Relaxed structures: amorphous La50Al29Hf21 oxynitride with 36% N

A learned potential made each cell by melting and quenching, and DFT then relaxed it at 0 K.

A cell of the glass, with its volume free (Al12Hf9La21N21O36), relaxed in r2SCAN+rVV10:
99
Lattice="11.3748 0 0 0 11.3748 0 0 0 11.3748" pbc="T T T"
O 5.807 2.87 0.218
N 9.601 10.116 0.315
O 2.445 3.524 0.41
O 1.835 9.175 0.547
Hf 11.202 8.785 0.597
La 1.207 5.595 0.685
Al 8.935 6.411 0.743
N 2.361 0.77 0.811
La 5.442 7.674 0.761
N 7.794 7.945 0.861
Al 10.455 0.286 0.96
O 3.545 6.091 1.025
Hf 6.519 4.401 1.398
N 8.583 4.596 1.416
O 4.631 10.046 1.442
La 5.671 0.951 1.617
N 10.651 7.067 1.572
Al 1.899 10.596 1.714
Al 8.506 9.371 1.761
N 9.766 1.671 1.936
O 0.148 10.547 1.955
N 7.429 10.786 2.342
La 2.47 2.571 2.524
O 4.706 3.885 2.691
O 6.103 6.028 2.675
O 1.904 4.945 2.881
Al 8.451 0.822 2.981
Hf 9.221 3.402 3
Hf 3.94 5.736 3.005
Al 4.276 9.537 3.07
N 7.43 2.414 3.234
O 4.075 7.802 3.153
O 9.416 9.025 3.26
O 2.552 10.047 3.306
Al 10.126 7.396 3.376
O 4.224 1.403 3.482
O 9.014 6.109 3.902
N 1.296 0.993 4.096
Al 7.218 6.314 4.101
Hf 7.095 9.983 4.405
O 8.944 0.068 4.533
La 11.113 10.366 4.505
N 5.035 10.314 4.577
N 0.119 7.643 4.678
Hf 3.132 0.29 4.756
N 10.557 3.389 4.756
La 0.709 5.27 4.841
N 7.012 8.04 4.753
La 5.751 2.894 4.864
O 3.358 5.831 4.979
La 2.661 8.102 5.217
N 6.697 5.004 5.335
Hf 0.689 2.143 5.67
N 2.949 1.726 6.217
O 2.647 10.289 6.278
Al 11.156 7.712 6.549
O 7.342 10.3 6.452
O 7.123 2.268 6.748
O 1.539 3.911 6.683
O 10.408 9.317 6.732
La 8.887 0.863 6.797
La 8.175 7.983 6.815
N 0.136 0.666 6.937
La 5.051 5.802 6.852
La 8.48 4.431 6.967
O 1.379 7.27 7.142
La 5.084 9.91 7.085
O 4.036 7.909 7.171
Al 2.976 3.061 7.5
N 10.104 6.496 7.504
Hf 2.146 0.384 7.742
N 4.505 3.849 8.056
O 10.035 3.245 8.242
O 7.061 6.282 8.164
O 4.229 0.174 8.362
La 0.353 4.77 8.555
La 6.05 1.977 8.938
O 8.437 0.365 9.047
N 2.183 2.171 8.985
O 8.833 8.708 9.01
La 10.628 10.457 9.024
La 2.449 7.976 9.07
O 1.66 10.324 9.103
O 7.492 3.803 9.239
Al 9.812 7.223 9.274
Al 7.4 5.532 9.772
O 2.157 5.847 9.851
O 11.268 8.071 10.031
O 4.802 8.79 9.955
N 9.166 5.896 10.317
La 7.455 9.964 10.396
La 4.123 4.466 10.457
La 9.322 3.051 10.6
La 3.722 10.734 10.616
O 5.898 0.284 10.676
O 11.018 0.978 10.776
Hf 1.376 2.089 10.796
O 0.114 3.781 10.771
N 6.152 5.582 11.13

A cell of the glass, with its volume free (Al13Hf9La22N21O39), relaxed in r2SCAN+rVV10:
104
Lattice="11.6249 0 0 0 11.6249 0 0 0 11.6249" pbc="T T T"
N 0.379 10.613 0.011
O 2.895 0.301 0.2
La 8.072 4.302 0.44
Hf 11.478 3.075 0.7
O 4.824 7.158 0.727
La 5.36 1.143 0.799
Al 0.018 9.058 0.815
O 8.097 6.669 0.879
La 9.208 10.973 0.984
La 3.078 4.054 1.234
O 10.559 1.299 1.685
La 11.469 6.165 1.69
O 1.381 8.246 1.711
N 10.158 4.141 1.82
La 3.681 8.957 1.762
La 1.165 0.395 1.92
N 1.405 2.727 1.908
N 7.443 0.47 2.074
N 6.869 3.719 2.268
N 10.635 9.412 2.336
O 4.868 10.85 2.377
La 6.204 6.353 2.455
O 4.383 2.138 2.633
O 1.975 5.521 2.791
Al 6.522 10.824 3.022
La 8.827 2.135 3.121
O 7.046 9.134 3.108
O 2.053 10.455 3.465
O 4.492 7.604 3.609
Hf 0.695 8.966 3.637
Hf 5.616 3.247 3.784
O 4.557 4.884 3.772
O 11.119 6.982 3.924
La 9.169 8.427 3.992
La 0.645 3.584 4.057
Hf 3.026 6.207 4.344
O 7.463 6.674 4.333
La 3.752 0.215 4.744
O 6.277 11.153 4.771
O 2.091 2.053 4.86
N 1.911 7.85 4.907
N 9.223 0.725 5.131
O 11.045 9.465 5.15
La 6.025 8.51 5.276
N 7.264 3.546 5.369
O 4.871 2.215 5.487
O 1.825 5.041 5.559
O 10.963 2.728 5.784
Al 7.663 11.582 5.816
Hf 7.987 5.499 5.924
Al 10.229 10.896 5.9
O 4.248 9.586 6.062
Al 3.05 8.326 6.213
O 4.094 6.81 6.337
La 0.052 7.151 6.306
O 9.323 7.244 6.256
N 8.484 9.979 6.368
Hf 9.011 2.479 6.559
La 3.003 3.29 6.602
Al 6.135 2.636 6.669
N 0.083 11.445 6.911
O 3.16 0.229 7.061
N 7.225 1.241 7.114
Al 11.598 1.639 7.063
N 9.202 4.529 7.293
N 6.925 6.444 7.373
Al 1.716 10.858 7.435
O 2.065 9.027 7.486
Hf 8.425 8.426 7.736
O 1.279 2.499 7.958
N 5.188 3.545 7.995
Hf 4.933 5.777 8.077
N 10.051 1.713 8.159
O 10.292 8.936 8.49
O 2.957 5.239 8.611
O 6.734 9.313 8.628
La 4.247 9.891 8.634
O 0.27 6.613 8.777
Hf 8.143 5.267 8.913
La 0.126 4.219 9.134
O 4.444 7.455 9.134
La 7.208 0.242 9.194
N 1.849 11.132 9.25
La 11.042 11.098 9.389
La 2.999 1.51 9.58
Al 10.637 7.551 9.56
N 8.835 7.016 9.652
O 4.977 0.11 9.816
Al 9.727 2.124 9.876
Al 5.643 3.493 9.853
N 6.295 5.252 9.936
O 9.375 3.87 10.078
La 2.332 6.847 10.111
O 11.407 2.141 10.506
O 6.878 2.367 10.473
O 9.125 0.606 10.554
La 6.269 7.675 10.602
O 3.095 9.135 10.928
Al 2.072 10.586 10.946
O 4.292 3.034 10.975
N 1.007 4.73 11.408
N 10.88 7.77 11.368
O 8.107 9.236 11.382
Al 9.032 7.751 11.468

A cell of the glass, with its volume free (Al12Hf9La21N21O36), relaxed in r2SCAN+rVV10:
99
Lattice="11.695 0 0 0 11.695 0 0 0 11.695" pbc="T T T"
Al 8.875 4.124 0.303
Hf 10.207 7.446 0.313
O 10.298 3.153 0.679
Hf 3.576 10.153 0.737
Al 0.011 10.404 0.705
O 3.394 8.181 0.814
O 0.115 8.656 0.788
Al 3.316 6.276 0.86
O 5.583 1.06 1.025
N 8.739 8.693 1.12
N 1.638 11.256 1.083
O 11.305 6.052 1.203
N 4.509 4.792 1.253
Al 8.701 10.531 1.376
Hf 6.288 5.679 1.46
O 10.348 11.182 1.598
O 7.878 4.332 1.775
O 2.646 6.298 2.508
N 4.34 10.356 2.654
O 7.592 10.991 2.712
O 6.163 7.033 2.835
Hf 5.449 0.249 2.854
La 0.131 1.036 2.923
O 0.855 3.244 3.024
La 3.089 4.063 3.346
La 0.433 6.77 3.263
O 4.32 1.845 3.534
La 3.925 8.151 3.474
N 9.555 1.749 3.645
Hf 8.793 3.617 3.578
La 8.079 8.362 3.561
N 10.162 7.747 4.245
Hf 8.329 0.371 4.481
Al 0.132 3.901 4.525
O 6.35 0.596 4.64
N 10.185 4.73 4.588
O 1.661 8.386 4.676
N 7.243 3.557 4.841
O 1.282 5.205 4.882
O 0.558 11.634 4.856
Hf 5.508 2.475 5.14
O 8.89 10.233 5.158
La 11.34 9.551 5.343
N 4.185 4.108 5.352
Al 9.802 6.377 5.488
O 8.013 6.396 5.635
N 4.686 7.552 5.593
O 0.362 2.738 5.813
Al 4.522 5.797 6.056
Al 7.377 4.8 6.215
La 2.096 0.922 6.446
O 8.446 0.989 6.412
La 2.846 8.421 6.858
O 3.209 10.689 7.002
N 5.066 1.95 7.057
La 10.203 2.414 7.075
La 6.558 7.759 7.131
N 5.902 5.311 7.21
N 10.493 6.668 7.192
La 0.973 5.268 7.315
O 8.48 4.012 7.435
O 3.267 5.756 7.422
Hf 4.122 3.673 7.597
La 8.604 10.713 7.555
O 2.24 3.104 7.838
N 10.853 9.802 7.792
O 1.142 7.618 8.344
Al 11.088 8.031 8.276
N 0.883 0.807 8.527
O 4.524 8.288 8.594
O 6.88 9.807 8.646
La 6.863 2.541 8.715
O 9.744 0.639 8.807
La 4.662 10.783 8.83
Al 11.277 11.25 8.866
Al 1.134 2.554 9.115
N 11.446 3.847 9.117
La 9.255 5.54 9.056
O 7.399 7.012 9.137
N 4.95 3.729 9.494
La 4.801 6.126 9.594
O 5.893 0.898 10.021
O 10.639 7.615 10.018
N 2.937 10.457 10.396
O 8.228 3.211 10.619
La 1.668 8.157 10.556
N 11.419 11.042 10.69
Hf 1.608 0.24 10.763
N 1.905 2.349 10.846
La 7.148 8.619 10.786
N 2.467 5.976 10.971
La 9.782 1.276 11.086
La 4.249 2.8 11.431
Al 6.325 0.079 11.48
La 0.584 4.374 11.481
O 9.051 5.792 11.451
O 5.487 10.225 11.475
O 6.01 6.786 11.569
O 8.035 11.387 11.65

A cell of the glass, with its volume free (Al13Hf9La22N21O39), relaxed in r2SCAN+rVV10:
104
Lattice="11.6555 0 0 0 11.6555 0 0 0 11.6555" pbc="T T T"
O 10.389 6.001 0.134
N 1.709 9.634 0.134
O 9.697 0.588 0.276
La 6.056 1.656 0.328
O 4.012 0.392 0.506
O 1.723 6.165 0.545
O 6.05 5.405 0.894
N 10.229 8.967 0.957
O 7.596 7.623 1.219
La 11.605 11.106 1.314
Hf 0.251 4.736 1.399
O 8.112 2.725 1.535
Al 8.726 1.043 1.65
Hf 2.56 1.611 1.648
O 1.895 3.556 1.625
La 3.829 4.898 1.629
N 7.283 11.536 1.679
Hf 9.727 7.242 1.903
O 4.605 7.774 1.862
La 4.895 10.37 2.015
O 4.577 2.656 2.202
Al 6.876 6.272 2.211
La 1.589 8.076 2.258
N 8.499 5.466 2.611
N 1.067 0.948 2.748
N 11.5 6.372 2.682
N 10.921 3.648 3.014
O 9.759 1.022 3.142
Hf 8.855 3.598 3.236
O 0.503 9.826 3.223
O 3.662 0.487 3.294
Al 11.402 1.917 3.419
O 2.91 6.351 3.362
La 8.23 10.107 3.471
O 9.243 8.105 3.686
Al 4.722 1.805 3.781
O 3.318 9.273 3.773
N 6.024 6.1 3.861
Hf 4.554 7.658 3.922
O 6.071 9.183 4.043
O 6.064 0.837 4.532
Hf 11.456 5.317 4.469
La 1.839 11.016 4.539
O 1.599 4.256 4.803
Al 2.376 5.865 5.007
N 8.148 2.961 5.105
La 8.229 6.661 5.064
O 11.634 1.6 5.156
N 4.802 3.046 5.209
Al 6.56 2.23 5.538
Hf 5.354 5.08 5.491
O 8.178 10.704 5.639
La 9.589 0.891 5.828
N 9.925 5.227 5.809
N 3.918 6.438 5.773
N 0.895 6.602 5.794
La 5.602 10.548 6.043
O 3.511 0.791 6.631
La 1.416 2.713 6.552
N 2.25 10.011 6.765
Al 4.456 2.241 6.92
N 6.662 5.474 7.008
O 10.904 10.99 7.013
O 5.517 8.387 7.116
N 6.227 2.148 7.412
O 8.665 7.609 7.354
La 8.541 3.874 7.462
La 11.074 6.598 7.518
La 2.963 7.955 7.519
Al 0.678 10.274 7.76
La 8.944 9.895 7.891
Al 2.959 11.287 7.903
O 3.394 3.179 7.971
O 6.749 10.989 7.956
Hf 6.834 7.285 8.123
O 8.842 1.331 8.177
O 0.082 2.859 8.287
O 0.378 8.6 8.302
Al 7.119 0.996 8.535
N 1.411 11.587 8.956
La 5.129 4.367 9.201
N 4.106 10.693 9.173
O 9.609 5.081 9.265
O 6.98 8.914 9.507
O 0.772 5.844 9.628
Al 5.851 10.448 9.634
La 10.775 0.791 9.715
O 3.447 7.039 9.732
O 6.606 6.172 9.823
N 10.073 10.22 9.875
La 1.759 2.822 10.085
O 6.779 0.328 10.17
O 6.828 3.249 10.333
Al 10.975 5.097 10.336
Al 2.366 5.905 10.546
La 11.599 8.484 10.683
N 3.421 4.393 10.79
Hf 2.636 11.114 10.756
O 11.461 3.709 11.27
La 5.33 7.628 11.264
La 8.042 4.842 11.411
O 5.616 9.856 11.451
La 8.306 9.997 11.533
N 1.52 1.036 11.583

A cell of the glass, with its volume free (Al12Hf9La21N21O36), relaxed in r2SCAN+rVV10:
99
Lattice="11.4408 0 0 0 11.4408 0 0 0 11.4408" pbc="T T T"
O 0.057 4.277 0.139
N 7.696 6.442 0.358
O 2.929 7.541 0.509
O 2.831 1.803 0.699
N 6.647 10.262 0.754
N 10.555 7.256 1.008
La 10.951 0.315 1.128
La 7.404 1.261 1.188
O 3.624 4.574 1.347
La 8.195 8.482 1.612
N 1.479 9.726 1.589
Al 7.462 5.347 1.833
La 1.607 3.482 1.907
O 6.302 3.986 1.967
N 9.178 4.689 2.006
N 9.966 9.973 2.088
Al 5.875 10.279 2.414
La 3.042 0.114 2.49
Hf 2.966 7.85 2.535
Hf 0.009 8.642 2.485
N 4.367 9.341 2.591
O 9.152 1.242 2.788
O 0.873 1.409 2.801
Hf 10.721 5.849 2.911
O 5.512 0.544 2.979
N 1.089 6.797 2.993
O 7.043 6.558 3.094
Hf 4.665 4.616 3.179
N 4.033 6.442 3.541
N 7.103 9.899 3.761
O 11.307 4.119 3.88
N 9.756 7.45 3.925
La 8.983 3.17 4.007
N 3.136 3.401 3.977
La 9.352 10.655 4.32
Al 8.163 6.778 4.431
O 2.666 8.552 4.582
O 0.152 9.339 4.61
O 2.407 0.038 4.812
La 5.205 8.233 4.787
Hf 6.248 0.013 4.95
La 0.752 2.013 5.081
O 8.506 5.181 5.213
La 2.165 6.243 5.258
Al 1.757 9.868 5.261
N 5.536 4.328 5.421
Al 10.621 8.051 5.476
N 7.811 1.008 5.714
Hf 3.96 3.043 5.734
O 7.075 7.146 5.802
O 4.673 1.09 5.898
O 10.67 0.452 5.973
Al 6.952 5.31 6.059
O 0.014 6.751 6.295
O 9.955 3.024 6.395
O 5.955 10.059 6.401
O 9.606 9.039 6.524
Al 3.1 0.279 6.715
Al 9.334 1.399 6.687
O 3.97 7.256 6.697
O 2.894 4.507 6.837
N 2.319 1.952 7.032
N 1.961 10.202 7.043
La 10.052 5.21 7.531
O 7.32 5.455 7.78
La 7.478 8.864 7.888
La 6.155 1.175 7.975
Al 2.052 3.466 8.022
La 4.67 5.488 8.043
La 11.257 10.503 8.019
O 4.121 11.401 8.281
O 9.329 0.886 8.371
La 3.386 8.829 8.398
O 0.513 4.181 8.469
O 6.101 3.225 8.722
O 7.149 10.932 9.203
Al 7.219 4.489 9.286
O 2.996 3.529 9.536
O 3.401 6.598 9.485
N 5.669 8.604 9.5
O 10.525 6.521 9.706
N 9.55 9.636 9.656
N 8.91 4.247 9.827
Al 8.789 11.297 9.806
O 0.486 0.596 9.935
La 2.701 0.915 9.943
La 10.521 2.576 9.923
N 1.164 8.67 9.975
O 5.831 5.196 10.198
La 1.503 5.905 10.441
Hf 5.593 10.461 10.511
Hf 10.73 8.292 10.57
O 5.414 1.102 10.673
O 3.523 10.208 10.861
N 9.093 1.001 11.187
La 4.735 3.316 11.183
La 5.278 7.138 11.239
Hf 9.505 5.515 11.421
Al 2.212 9.125 11.431

A cell of the glass, with its volume free (Al12Hf9La20N20O36), relaxed in r2SCAN+rVV10:
97
Lattice="11.2259 0 0 0 11.2259 0 0 0 11.2259" pbc="T T T"
N 2.052 2.327 0.371
N 6.113 5.251 0.399
Hf 9.16 3.338 0.824
Hf 1.416 4.528 0.835
O 2.934 5.802 0.755
Al 0.318 1.79 0.907
O 7.383 2.464 0.858
La 7.233 8.114 1.005
O 2.519 10.298 1.206
Al 6.101 3.642 1.324
O 8.051 10.353 1.285
La 1.813 8.008 1.353
N 4.665 2.482 1.529
O 0.241 6.08 1.497
O 11.06 3.276 1.741
O 4.389 7.773 1.733
O 9.497 7.817 1.687
O 5.194 10.105 1.878
O 0.303 0.539 2.147
Al 2.916 2.414 2.086
La 6.413 0.711 2.23
N 8.854 4.766 2.434
La 4.352 5.63 2.635
La 9.811 10.037 2.717
Al 1.81 10.951 2.738
N 2.42 3.98 2.918
Hf 10.069 6.261 2.947
O 6.201 3.863 3.121
Al 4.989 8.804 3.067
O 8.843 0.941 3.317
O 2.801 1.095 3.27
O 2.276 6.822 3.489
N 6.756 8.396 3.63
N 1.022 9.477 3.594
Al 7.744 4.355 3.828
La 10.778 2.656 4.084
O 11.074 5.093 4.371
O 9.493 7.57 4.514
O 6.258 0.974 4.706
La 4.33 2.695 4.713
Hf 1.902 5.115 4.685
N 4.096 9.025 4.662
Al 8.012 1.328 4.824
Al 7.711 7.372 4.84
Hf 2.211 8.386 4.891
O 3.974 5.118 4.971
N 8.473 3.064 5.096
N 7.415 5.594 5.186
O 0.424 0.974 5.494
La 6.185 9.851 5.594
O 1.989 3.292 5.756
O 8.555 11.192 5.838
O 1.645 6.664 6.059
La 10.858 10.094 6.159
Al 7.473 4.063 6.291
Al 1.755 1.644 6.436
O 3.522 1.198 6.509
O 5.795 3.527 6.513
O 7.423 8.016 6.544
La 9.914 5.999 6.556
La 5.129 6.178 6.674
N 1.717 9.391 6.833
O 11.197 4.351 7.409
Al 8.36 0.008 7.589
O 4.877 8.313 7.647
La 3.673 10.244 7.652
O 8.166 4.446 7.843
La 5.671 1.686 7.915
N 6.714 10.484 8.006
O 1.174 1.676 8.124
N 10.49 7.517 8.194
O 8.014 1.623 8.265
O 3.422 5.792 8.304
La 1.579 7.505 8.351
N 9.934 10.678 8.369
La 2.017 3.974 8.486
Hf 6.83 8.488 8.629
La 9.945 2.924 8.676
O 6.374 6.32 8.895
Al 9.976 9.008 9.167
N 5.241 3.166 9.646
N 3.437 0.145 9.761
Hf 6.896 4.601 9.793
La 0.962 -0.001 9.864
N 8.375 8.623 10.011
N 0.835 5.043 10.167
La 4.384 6.605 10.335
N 8.887 4.436 10.431
O 2.954 8.509 10.379
O 5.666 8.73 10.411
O 0.13 9.038 10.371
La 8.092 0.096 10.468
La 10.15 6.467 10.571
Hf 4.192 1.869 10.828
N 10.151 1.636 10.943
O 5.681 0.427 11.058
Hf 4.21 9.999 11.206
